ZrTiPt10P2 (I4/mmm)

This crystal was derived from TiPt5P (P4/mmm; itself a constructed crystal) by replacing 50% of the Ti by Al in an ordered pattern, then replacing Al by Zr.

r2SCAN: meta-GGA DFT (VASP), gave the structure
PET-MAD-S 1.6: machine-learned potential, relaxed for itself
optPBE-vdW: plane-wave DFT (VASP), relaxed for itself

Computing times, on virtual CPUs of a shared Intel Xeon server
Method | k-points | One run
r2SCAN (VASP) | 6×6×6 | 3.3 min on 6 CPUs
optPBE-vdW (VASP) | 6×6×6 | 3.7 min on 2 CPUs
PET-MAD-S 1.6 | n/a | under 1 s on 1 CPU
One run is the wall time to compute the 14-atom cell from scratch, at fixed geometry with those k-points, plus any analysis of its bands, orbitals and charges, which differs between methods.

The formation energy's elemental references include orthorhombic P. optPBE-vdW is a nonlocal van der Waals functional whose exchange was fitted to molecular dimers. The density of states is a broadened average over interpolated bands, and can be 20% or more from the value at the Fermi level itself.

The crystal is tetragonal (I4/mmm). Its primitive cell in extended XYZ format, in Å:
14
Lattice="3.9717 -3.9717 0 3.9717 3.9717 0 -3.9717 0 6.9147" pbc="T T T"
P 1.986 1.986 3.457
P 1.986 -1.986 3.457
Zr 0 0 0
Ti 3.972 0 0
Pt 1.986 1.986 0
Pt 1.986 -1.986 0
Pt 3.972 1.965 2.01
Pt 3.972 -1.965 2.01
Pt 0 -1.965 4.905
Pt 0 1.965 4.905
Pt 5.937 0 2.01
Pt 2.007 0 2.01
Pt -1.965 0 4.905
Pt 1.965 0 4.905

Property | r2SCAN | PET-MAD-S 1.6 | optPBE-vdW
Formation energy (eV/atom) | −0.786 | −0.768 | −0.696
Volume per atom (Å³) | 15.58 | 15.56 | 16.13
Bulk modulus (GPa) | n/a | 195 | n/a
Density of states within 0.4 eV of E_F (states/eV per atom) | 0.46 | n/a | 0.53

It has no band gap in r2SCAN, and the states at the Fermi level are mainly Pt d and Ti d.

At 0 K, PET-MAD-S 1.6 finds no imaginary vibration in a supercell of 56 atoms.